Relaxed structures from a DFT study of an O vacancy in a stack of orthorhombic Hf0.5Zr0.5O2 between W(001) electrodes

They can include metastable forms and reference structures, such as a clean host or a free molecule. Learned potentials proposed many of the starting structures, and made any amorphous part.

A periodic cell (Hf30O119W78Zr30), relaxed in r2SCAN:
257
Lattice="11.3919 0 0 0.3881 11.6729 0 0.2704 -0.4301 26.0584" pbc="T T T"
W 10.173 6.906 0.034
W 9.452 11.415 0.044
W 10.845 2.383 0.062
W 3.956 3.271 0.087
W 8.28 4.197 0.061
W 11.245 0.156 1.446
W 8.662 1.973 1.426
W 1.685 2.861 1.45
W 10.528 4.666 1.427
W 9.785 9.13 1.439
W 2.781 10.001 1.424
W 7.221 10.929 1.427
W 4.207 1.065 1.539
W 6.123 3.76 1.46
W 3.564 5.506 1.505
W 7.961 6.469 1.456
W 0.961 7.356 1.456
W 5.405 8.277 1.495
W 2.054 0.604 3.098
W 6.462 1.517 3.059
W 10.88 2.42 3.084
W 3.889 3.309 3.125
W 8.319 4.218 3.108
W 1.316 5.086 3.057
W 5.76 6.012 3.076
W 10.153 6.904 3.098
W 3.18 7.772 3.055
W 7.594 8.693 3.087
W 0.614 9.577 3.093
W 5 10.469 3.059
W 9.44 11.375 3.074
W 7.226 10.945 4.533
W 11.266 0.163 4.596
W 4.261 1.054 4.605
W 8.678 1.975 4.584
W 1.702 2.857 4.599
W 6.106 3.767 4.597
W 10.494 4.669 4.609
W 3.525 5.545 4.637
W 7.952 6.47 4.645
W 0.969 7.334 4.619
W 5.386 8.232 4.645
W 9.818 9.134 4.639
W 2.816 10.029 4.593
W 6.506 1.569 6.208
W 10.881 2.423 6.19
W 1.274 5.037 6.208
W 5.738 5.949 6.196
W 3.155 7.78 6.204
W 7.621 8.771 6.237
W 0.667 9.604 6.228
W 5.009 10.44 6.193
W 9.44 11.37 6.172
W 2.063 0.589 6.276
W 3.897 3.326 6.263
W 8.256 4.222 6.269
W 10.143 6.881 6.286
W 7.216 11.03 7.481
W 4.32 1.066 7.587
W 11.124 0.133 7.676
W 8.91 1.966 7.687
W 1.688 2.851 7.664
W 6.034 3.793 7.734
W 10.347 4.641 7.733
W 0.977 7.31 7.69
W 2.918 9.969 7.702
W 3.434 5.578 7.823
W 7.889 6.789 7.816
W 5.384 7.874 7.827
W 10.129 9.113 7.892
O 9.871 0.983 9.326
O 1.918 6.166 9.267
O 4.413 6.857 9.296
O 7.164 11.085 9.389
O 4.391 0.963 9.597
O 0.873 2.437 9.623
Hf 2.35 0.719 9.743
O 6.046 3.379 9.721
O 10.955 4.786 9.731
O 3.155 10.321 9.668
O 9.67 9.712 9.778
Hf 7.718 9.165 9.932
Hf 6.337 1.307 10.236
Hf 9.103 5.945 10.211
Hf 10.266 2.821 10.316
Hf 1.729 4.284 10.27
Hf 5.482 5.267 10.356
Hf 4.261 8.783 10.391
Hf 11.014 11.114 10.541
Hf 0.927 7.485 10.562
O 3.563 4.64 11.23
O 6.064 9.171 11.257
O 1.123 -0.082 11.378
O 2.603 2.133 11.432
O 7.908 2.21 11.409
O 10.513 6.897 11.396
O 11.788 9.257 11.421
O 7.359 5.851 11.45
O 9.368 4.318 11.565
O 2.653 8.114 11.579
O 4.929 6.915 11.679
O 7.429 11.44 11.653
O 10.407 1.325 11.808
O 8.332 8.336 11.811
O 0.438 3.54 11.888
O 1.403 5.888 11.87
O 5.218 1.372 12.059
O 3.959 10.379 12.071
O 5.736 4.141 12.237
O 9.926 10.669 12.264
Zr 0.958 1.666 12.693
Zr 4.111 2.937 12.671
Zr 7.662 3.947 12.738
Zr 6.592 7.578 12.729
Zr 2.091 9.96 12.725
Zr 8.496 0.669 12.776
Zr 3.305 6.287 12.783
Zr 10.113 8.697 12.766
Zr 5.761 11.029 12.774
Zr 11.01 5.19 12.868
O 5.968 9.251 13.939
O 1.074 -0.058 13.958
O 2.612 2.094 14.009
O 3.429 4.602 13.974
O 10.426 6.952 13.96
O 0.562 9.103 14.016
O 7.093 -0.212 14.141
O 7.934 2.322 14.05
O 9.46 4.476 14.067
O 5.022 6.761 14.126
O 11.54 2.661 14.438
O 2.561 7.313 14.426
O 9.775 0.614 14.546
O 7.056 4.993 14.529
O 7.767 7.568 14.464
O 4.634 0.24 14.577
O 5.247 2.908 14.611
O 0.811 5.244 14.565
O 9.511 9.544 14.606
O 3.208 9.88 14.577
Hf 11.208 10.7 15.245
Hf 2.733 0.224 15.337
Hf 9.676 2.582 15.296
Hf 1.879 3.614 15.32
Hf 5.166 4.894 15.31
Hf 8.739 6.014 15.339
Hf 0.678 7.283 15.304
Hf 4.285 8.338 15.33
Hf 7.598 9.616 15.31
Hf 6.316 1.355 15.359
O 3.39 4.404 16.546
O 10.322 6.726 16.47
O 5.829 9.065 16.53
O 1.332 11.35 16.537
O 2.457 1.891 16.565
O 7.861 2.063 16.619
O 9.361 4.247 16.594
O 11.826 8.908 16.648
O 7.326 11.237 16.617
O 4.925 6.579 16.662
O 10.327 1.674 16.986
O 0.711 3.644 17.032
O 1.372 6.313 17.049
O 8.261 8.621 17.024
O 10.064 10.708 16.952
O 5.175 1.353 17.084
O 5.856 3.986 17.095
O 7.652 6.018 17.132
O 3.135 8.341 17.055
O 3.773 10.948 17.081
Zr 11.02 5.17 17.767
Zr 10.095 8.725 17.834
Zr 8.689 0.536 17.872
Zr 4.105 2.888 17.877
Zr 7.71 3.941 17.91
Zr 3.212 6.352 17.887
Zr 6.554 7.572 17.881
Zr 2.067 9.885 17.902
Zr 5.64 11.031 17.863
Zr 0.726 1.614 17.963
O 10.449 6.997 18.964
O 7.07 -0.067 19.135
O 1.301 -0.035 19.126
O 2.499 2.31 19.093
O 3.594 4.697 19.105
O 6.018 9.385 19.111
O 8.115 2.329 19.238
O 9.592 4.474 19.182
O 5.121 6.912 19.303
O 10.155 0.776 19.365
O 0.568 9.19 19.376
O 9.462 9.989 19.368
O 0.875 5.272 19.51
O 4.641 0.379 19.595
O 5.339 2.93 19.649
O 7.924 7.741 19.576
O 3.395 9.829 19.624
O 7.09 5.002 19.66
O 2.651 7.317 19.658
Hf 0.681 7.232 20.236
Hf 1.786 3.692 20.345
Hf 8.846 6.112 20.34
Hf 7.642 9.724 20.269
Hf 9.901 2.658 20.424
Hf 5.176 5.027 20.371
Hf 2.879 0.033 20.488
Hf 6.502 1.414 20.464
Hf 11.127 10.772 20.579
Hf 4.356 8.367 20.657
O 10.419 6.744 21.443
O 7.575 11.221 21.633
O 2.495 1.83 21.677
O 3.266 4.417 21.657
O 6.191 8.942 21.72
O 1.459 11.162 21.694
O 10.272 0.973 21.839
O 7.936 2.238 21.829
O 11.708 3.338 21.761
O 9.419 4.396 21.753
O 4.839 6.508 21.909
O 10.323 9.582 21.886
O 5.777 3.881 22.01
O 7.639 6.28 22.013
O 1.314 6.357 21.969
O 5.228 1.175 22.099
O 4.102 10.734 22.123
O 3.077 8.246 22.283
Zr 4.145 2.778 22.564
Zr 0.767 1.267 22.742
Zr 7.588 4.307 22.735
Zr 11.126 5.329 22.795
Zr 3.039 6.252 23.043
Zr 6.029 10.961 22.995
Zr 6.395 7.419 23.354
Zr 8.858 1.235 23.491
Zr 2.847 9.819 23.663
Zr 10.164 8.939 23.923
O 6.932 0.669 24.043
O 1.466 4.926 23.954
O 8.03 8.467 23.976
O 0.897 9.202 24.012
O 1.911 0.241 24.098
O 6.566 5.432 24.138
O 10.342 6.651 24.091
O 5.202 9.356 24.121
O 9.758 11.013 24.093
O 10.854 1.895 24.174
O 8.512 3.271 24.215
O 3.828 3.358 24.343
W 6.433 0.804 25.923
W 1.735 4.985 25.88
W 5.164 10.183 25.938
W 2.4 0.076 26.04
W 5.964 5.801 25.968
W 3.58 7.087 25.968
W 7.823 8.252 26.033
W 0.894 9.163 26.039

A periodic cell (Hf30O119W78Zr30), relaxed in r2SCAN:
257
Lattice="11.3919 0 0 0.3881 11.6729 0 0.2704 -0.4301 26.0584" pbc="T T T"
W 10.817 2.422 0.03
W 10.09 6.948 0.039
W 9.423 11.413 0.042
W 8.279 4.221 0.059
W 11.221 0.191 1.419
W 8.63 2.004 1.407
W 1.67 2.892 1.38
W 6.078 3.793 1.421
W 10.503 4.694 1.418
W 0.923 7.37 1.448
W 2.752 10.038 1.401
W 7.178 10.98 1.407
W 4.164 1.097 1.504
W 3.531 5.578 1.519
W 7.925 6.491 1.462
W 5.381 8.296 1.488
W 9.76 9.163 1.45
W 6.427 1.549 3.023
W 4.974 10.503 3.041
W 2.03 0.639 3.065
W 10.858 2.451 3.059
W 3.863 3.342 3.07
W 8.289 4.241 3.094
W 1.295 5.116 3.052
W 5.729 6.04 3.079
W 10.125 6.929 3.101
W 3.153 7.814 3.053
W 7.564 8.731 3.084
W 0.589 9.612 3.081
W 9.409 11.417 3.06
W 7.2 10.982 4.521
W 11.243 0.193 4.577
W 4.235 1.085 4.579
W 8.654 2.004 4.569
W 1.68 2.883 4.568
W 6.079 3.792 4.574
W 10.472 4.693 4.598
W 3.502 5.574 4.633
W 7.929 6.497 4.641
W 0.944 7.361 4.612
W 5.365 8.264 4.64
W 9.794 9.165 4.633
W 2.794 10.066 4.58
W 6.484 1.594 6.186
W 10.863 2.45 6.177
W 3.876 3.35 6.233
W 1.257 5.062 6.202
W 5.719 5.97 6.192
W 3.137 7.809 6.197
W 7.598 8.802 6.231
W 0.65 9.634 6.218
W 4.987 10.473 6.181
W 9.42 11.401 6.161
W 2.045 0.62 6.256
W 8.236 4.246 6.261
W 10.123 6.908 6.283
W 7.196 11.062 7.474
W 4.304 1.096 7.572
W 1.674 2.873 7.647
W 11.115 0.157 7.66
W 8.895 1.99 7.682
W 6.013 3.807 7.719
W 10.336 4.667 7.726
W 0.965 7.336 7.686
W 2.904 9.997 7.697
W 3.424 5.599 7.816
W 7.878 6.821 7.814
W 5.369 7.894 7.82
W 10.118 9.14 7.885
O 9.872 1.011 9.321
O 1.916 6.185 9.259
O 4.41 6.873 9.3
O 7.128 11.099 9.385
O 4.391 0.999 9.585
O 0.893 2.465 9.623
Hf 2.356 0.739 9.74
O 6.044 3.397 9.716
O 10.965 4.806 9.731
O 3.16 10.343 9.669
O 9.664 9.741 9.778
Hf 7.717 9.19 9.931
Hf 6.338 1.33 10.228
Hf 9.1 5.948 10.196
Hf 10.287 2.843 10.305
Hf 1.737 4.314 10.264
Hf 5.483 5.281 10.355
Hf 4.263 8.801 10.384
Hf 11.018 11.138 10.525
Hf 0.93 7.502 10.553
O 3.564 4.643 11.249
O 6.064 9.184 11.266
O 1.123 -0.066 11.378
O 7.893 2.231 11.432
O 10.508 6.914 11.377
O 11.797 9.273 11.405
O 2.618 2.121 11.454
O 7.369 5.865 11.462
O 9.38 4.328 11.574
O 2.663 8.128 11.577
O 7.461 11.444 11.645
O 4.935 6.922 11.689
O 10.415 1.354 11.801
O 8.331 8.369 11.82
O 0.459 3.556 11.899
O 1.409 5.912 11.871
O 5.231 1.373 12.056
O 3.975 10.406 12.073
O 5.745 4.154 12.247
O 9.957 10.692 12.269
Zr 0.97 1.678 12.7
Zr 4.127 2.936 12.685
Zr 7.672 3.954 12.75
Zr 6.601 7.587 12.729
Zr 10.123 8.71 12.743
Zr 2.106 9.971 12.7
Zr 8.512 0.686 12.776
Zr 3.317 6.29 12.79
Zr 5.797 11.027 12.762
Zr 11.002 5.21 12.851
O 10.458 6.973 13.941
O 1.118 -0.053 13.963
O 2.626 2.12 14.028
O 3.447 4.613 14.01
O 0.588 9.117 14.004
O 5.991 9.261 13.955
O 7.964 2.333 14.071
O 9.473 4.499 14.086
O 5.044 6.762 14.147
O 7.12 -0.203 14.155
O 2.584 7.32 14.426
O 9.81 0.628 14.524
O 11.561 2.654 14.463
O 7.785 7.568 14.462
O 4.67 0.248 14.559
O 5.276 2.905 14.619
O 7.063 4.988 14.571
O 0.822 5.242 14.553
O 9.534 9.553 14.59
O 3.236 9.868 14.57
Hf 11.223 10.709 15.211
Hf 2.806 0.186 15.309
Hf 9.695 2.579 15.318
Hf 1.88 3.638 15.327
Hf 5.177 4.884 15.338
Hf 0.702 7.299 15.274
Hf 4.32 8.335 15.348
Hf 7.628 9.614 15.323
Hf 6.342 1.36 15.388
Hf 8.723 6.024 15.366
O 10.343 6.746 16.453
O 2.499 1.856 16.569
O 7.899 2.041 16.643
O 9.364 4.244 16.612
O 3.397 4.366 16.606
O 5.867 9.04 16.556
O 1.358 11.381 16.552
O 4.945 6.557 16.703
O 0.48 8.911 16.66
O 7.352 11.224 16.651
O 10.092 10.709 16.896
O 10.361 1.615 16.994
O 0.665 3.585 17.035
O 1.408 6.284 16.978
O 8.32 8.593 17.009
O 3.821 10.897 17.047
O 5.172 1.351 17.087
O 5.869 3.958 17.123
O 3.161 8.316 17.066
O 7.678 6.009 17.193
Zr 11.031 5.196 17.708
Zr 0.84 1.481 17.783
Zr 10.139 8.734 17.826
Zr 8.725 0.492 17.922
Zr 7.722 3.924 17.928
Zr 3.225 6.326 17.884
Zr 2.135 9.862 17.946
Zr 5.683 11.003 17.913
Zr 4.114 2.863 17.952
Zr 6.592 7.605 17.963
O 10.529 6.964 18.953
O 1.497 -0.004 19.053
O 2.278 2.503 19.088
O 6.209 9.407 19.124
O 7.048 0.004 19.172
O 9.712 4.392 19.228
O 3.67 4.742 19.185
O 9.448 10.209 19.19
O 8.1 2.302 19.253
O 0.97 5.245 19.349
O 10.324 0.906 19.406
O 5.211 6.931 19.415
O 0.535 9.198 19.442
O 4.57 0.463 19.553
O 5.368 2.95 19.636
O 2.686 7.341 19.632
O 8.09 7.753 19.593
O 3.486 9.801 19.612
O 7.183 4.963 19.732
Hf 0.758 7.138 20.223
Hf 8.921 6.094 20.367
Hf 7.823 9.712 20.416
Hf 6.428 1.405 20.501
Hf 1.928 3.888 20.487
Hf 5.246 5.014 20.456
Hf 2.922 -0.026 20.584
Hf 9.676 2.595 20.608
Hf 10.982 10.771 20.603
Hf 4.319 8.352 20.801
O 11.664 3.054 21.317
O 10.53 6.769 21.469
O 1.378 11.162 21.562
O 7.497 11.269 21.644
O 3.46 4.301 21.724
O 9.773 9.622 21.653
O 2.547 1.793 21.834
O 8.008 2.249 21.807
O 9.482 4.391 21.849
O 1.424 5.855 21.754
O 6.225 8.908 21.754
O 10.174 0.865 21.907
O 7.686 6.276 22.022
O 4.869 6.464 21.994
O 5.103 1.056 22.095
O 5.846 3.706 22.057
O 4.069 10.461 22.079
O 2.925 8.04 22.302
Zr 0.765 1.166 22.734
Zr 4.198 2.702 22.842
Zr 7.584 4.345 22.795
Zr 11.103 5.335 22.858
Zr 5.998 10.912 23.021
Zr 3.076 6.028 23.201
Zr 6.358 7.415 23.401
Zr 8.861 1.211 23.578
Zr 2.803 9.581 23.763
O 1.841 0.027 24.033
O 6.918 0.671 24.009
O 1.39 4.866 23.982
O 7.973 8.484 23.988
Zr 10.056 8.917 24.038
O 0.804 9.139 23.979
O 10.892 1.969 24.119
O 10.356 6.686 24.065
O 5.178 9.293 24.146
O 9.808 11.012 24.085
O 8.525 3.271 24.219
O 6.593 5.444 24.172
O 3.927 4.021 24.339
W 6.316 0.924 25.851
W 1.741 4.938 25.931
W 5.148 10.167 25.949
W 2.39 0.109 25.975
W 4.219 2.958 26.003
W 5.917 5.789 25.998
W 3.532 7.179 25.977
W 7.842 8.303 26.043
W 0.834 9.153 26.038

A periodic cell (Hf30O119W78Zr30, net moment 1 μB), relaxed in r2SCAN:
257
Lattice="11.3919 0 0 0.3881 11.6729 0 0.2704 -0.4301 26.0584" pbc="T T T"
W 3.967 3.292 0.045
W 10.133 6.906 0.027
W 9.433 11.399 0.04
W 10.835 2.396 0.05
W 8.286 4.195 0.063
W 11.23 0.154 1.432
W 8.65 1.976 1.419
W 1.676 2.858 1.424
W 6.109 3.763 1.45
W 10.519 4.668 1.425
W 0.944 7.348 1.446
W 9.777 9.131 1.44
W 2.767 10.002 1.415
W 7.202 10.941 1.423
W 4.18 1.061 1.534
W 3.55 5.522 1.508
W 7.946 6.469 1.459
W 5.392 8.274 1.491
W 6.447 1.521 3.045
W 3.169 7.778 3.05
W 2.041 0.608 3.086
W 10.871 2.422 3.073
W 3.878 3.312 3.105
W 8.309 4.217 3.103
W 1.309 5.087 3.054
W 5.749 6.015 3.078
W 10.142 6.904 3.098
W 7.582 8.7 3.087
W 0.603 9.581 3.084
W 4.987 10.472 3.051
W 9.425 11.383 3.067
W 7.214 10.951 4.53
W 11.255 0.166 4.588
W 4.249 1.056 4.598
W 8.669 1.978 4.579
W 1.694 2.858 4.587
W 6.095 3.769 4.589
W 10.486 4.67 4.604
W 3.517 5.549 4.635
W 7.942 6.473 4.643
W 0.958 7.337 4.613
W 5.378 8.238 4.641
W 9.807 9.139 4.635
W 2.806 10.035 4.587
W 6.497 1.571 6.199
W 10.874 2.427 6.183
W 1.268 5.04 6.205
W 5.731 5.952 6.196
W 3.149 7.785 6.198
W 7.612 8.777 6.235
W 0.66 9.609 6.223
W 4.999 10.446 6.189
W 9.431 11.375 6.168
W 2.055 0.595 6.269
W 3.89 3.329 6.25
W 8.248 4.225 6.265
W 10.136 6.886 6.285
W 7.205 11.037 7.48
W 4.316 1.075 7.583
W 11.119 0.138 7.667
W 8.907 1.973 7.686
W 1.684 2.855 7.658
W 6.026 3.795 7.729
W 10.341 4.645 7.728
W 0.977 7.316 7.684
W 2.912 9.973 7.702
W 3.433 5.584 7.82
W 7.886 6.794 7.813
W 5.379 7.882 7.824
W 10.122 9.123 7.886
O 9.874 0.995 9.323
O 1.92 6.174 9.26
O 4.415 6.862 9.298
O 7.162 11.096 9.391
O 4.396 0.976 9.592
O 0.884 2.451 9.623
Hf 2.358 0.731 9.745
O 6.047 3.387 9.719
O 10.957 4.794 9.725
O 3.159 10.331 9.667
O 9.673 9.724 9.773
Hf 7.722 9.175 9.927
Hf 6.342 1.319 10.238
Hf 9.106 5.953 10.208
Hf 10.275 2.833 10.313
Hf 1.739 4.298 10.272
Hf 5.49 5.275 10.357
Hf 4.271 8.795 10.388
Hf 11.021 11.128 10.536
Hf 0.937 7.498 10.555
O 3.571 4.645 11.237
O 6.073 9.179 11.261
O 1.129 -0.069 11.376
O 2.613 2.139 11.44
O 7.909 2.224 11.42
O 10.521 6.908 11.379
O 11.798 9.271 11.409
O 7.367 5.863 11.454
O 9.375 4.327 11.569
O 2.664 8.128 11.575
O 4.936 6.923 11.683
O 7.441 11.451 11.659
O 10.418 1.342 11.802
O 8.34 8.346 11.801
O 0.448 3.554 11.886
O 1.414 5.904 11.863
O 5.224 1.382 12.056
O 3.978 10.397 12.066
O 5.749 4.151 12.241
O 9.936 10.687 12.256
Zr 0.967 1.681 12.697
Zr 4.125 2.946 12.68
Zr 7.674 3.957 12.749
Zr 6.601 7.592 12.726
Zr 10.121 8.709 12.749
Zr 2.11 9.973 12.712
Zr 8.508 0.686 12.781
Zr 3.316 6.3 12.786
Zr 5.779 11.042 12.78
Zr 11.01 5.206 12.862
O 10.452 6.974 13.941
O 1.108 -0.045 13.957
O 2.625 2.118 14.018
O 3.449 4.62 13.991
O 0.582 9.121 14.002
O 5.987 9.268 13.953
O 7.959 2.339 14.064
O 9.47 4.504 14.079
O 5.039 6.777 14.138
O 7.112 -0.19 14.16
O 11.554 2.671 14.44
O 2.582 7.335 14.418
O 7.784 7.581 14.45
O 9.807 0.633 14.525
O 7.06 5.004 14.546
O 0.832 5.258 14.542
O 4.654 0.26 14.57
O 5.268 2.92 14.618
O 9.527 9.558 14.582
O 3.23 9.89 14.572
Hf 11.23 10.717 15.217
Hf 2.773 0.22 15.332
Hf 9.694 2.582 15.318
Hf 1.891 3.64 15.314
Hf 5.176 4.905 15.328
Hf 0.699 7.304 15.276
Hf 4.312 8.354 15.343
Hf 7.622 9.63 15.318
Hf 6.331 1.372 15.39
Hf 8.724 6.035 15.351
O 10.336 6.749 16.448
O 1.344 11.386 16.545
O 2.487 1.897 16.575
O 7.883 2.055 16.634
O 9.357 4.257 16.6
O 3.397 4.404 16.576
O 11.859 8.924 16.648
O 5.853 9.067 16.557
O 7.338 11.233 16.648
O 4.941 6.587 16.689
O 10.071 10.714 16.883
O 10.338 1.648 17.004
O 0.679 3.637 16.991
O 1.393 6.314 16.992
O 8.299 8.601 16.997
O 5.175 1.361 17.098
O 5.867 3.984 17.107
O 3.146 8.35 17.053
O 3.804 10.933 17.063
O 7.664 6.029 17.16
Zr 11.016 5.193 17.715
Zr 10.122 8.735 17.805
Zr 8.712 0.493 17.904
Zr 0.796 1.593 17.872
Zr 4.117 2.898 17.922
Zr 7.72 3.947 17.916
Zr 3.215 6.36 17.871
Zr 6.585 7.614 17.94
Zr 2.101 9.902 17.919
Zr 5.669 11.017 17.911
O 10.502 6.993 18.945
O 1.435 0.022 19.077
O 2.392 2.493 19.102
O 3.666 4.767 19.144
O 6.151 9.416 19.149
O 7.062 -0.006 19.171
O 8.105 2.338 19.243
O 9.649 4.463 19.211
O 9.436 10.14 19.189
O 10.193 0.801 19.424
O 0.935 5.265 19.364
O 5.185 6.959 19.387
O 0.538 9.216 19.43
O 4.594 0.446 19.58
O 5.357 2.96 19.647
O 2.673 7.353 19.623
O 8.037 7.763 19.586
O 3.454 9.824 19.6
O 7.144 5.01 19.688
Hf 0.733 7.183 20.201
Hf 1.867 3.862 20.442
Hf 5.231 5.047 20.415
Hf 8.895 6.122 20.361
Hf 7.808 9.729 20.397
Hf 2.897 -0.001 20.541
Hf 6.464 1.42 20.482
Hf 9.748 2.628 20.528
Hf 10.989 10.762 20.603
Hf 4.351 8.392 20.735
O 10.506 6.78 21.458
O 11.673 3.223 21.574
O 1.378 11.151 21.62
O 7.512 11.28 21.646
O 3.403 4.359 21.68
O 9.783 9.629 21.669
O 2.521 1.805 21.751
O 8.013 2.256 21.79
O 9.44 4.42 21.795
O 1.401 5.961 21.75
O 6.218 8.931 21.762
O 10.22 0.924 21.89
O 5.83 3.79 22.028
O 7.65 6.286 22.02
O 4.839 6.509 21.968
O 5.154 1.106 22.102
O 4.076 10.551 22.085
O 2.924 8.131 22.261
Zr 0.762 1.206 22.736
Zr 4.177 2.743 22.678
Zr 7.59 4.341 22.776
Zr 11.124 5.308 22.797
Zr 6.001 10.93 23.01
Zr 3.034 6.186 23.102
Zr 6.355 7.417 23.39
Zr 8.865 1.214 23.544
Zr 2.794 9.684 23.715
O 6.925 0.669 24.028
O 1.43 4.93 23.957
O 7.979 8.469 23.992
Zr 10.064 8.904 24.027
O 0.811 9.171 23.973
O 1.881 0.129 24.061
O 10.362 6.64 24.066
O 5.171 9.314 24.139
O 9.809 11.009 24.083
O 10.883 1.931 24.154
O 8.525 3.268 24.215
O 6.56 5.43 24.157
O 3.818 3.603 24.365
W 6.372 0.838 25.891
W 1.737 4.957 25.903
W 5.153 10.18 25.94
W 2.376 0.057 26.017
W 5.941 5.788 25.993
W 3.556 7.124 25.953
W 7.837 8.271 26.044
W 0.871 9.141 26.027
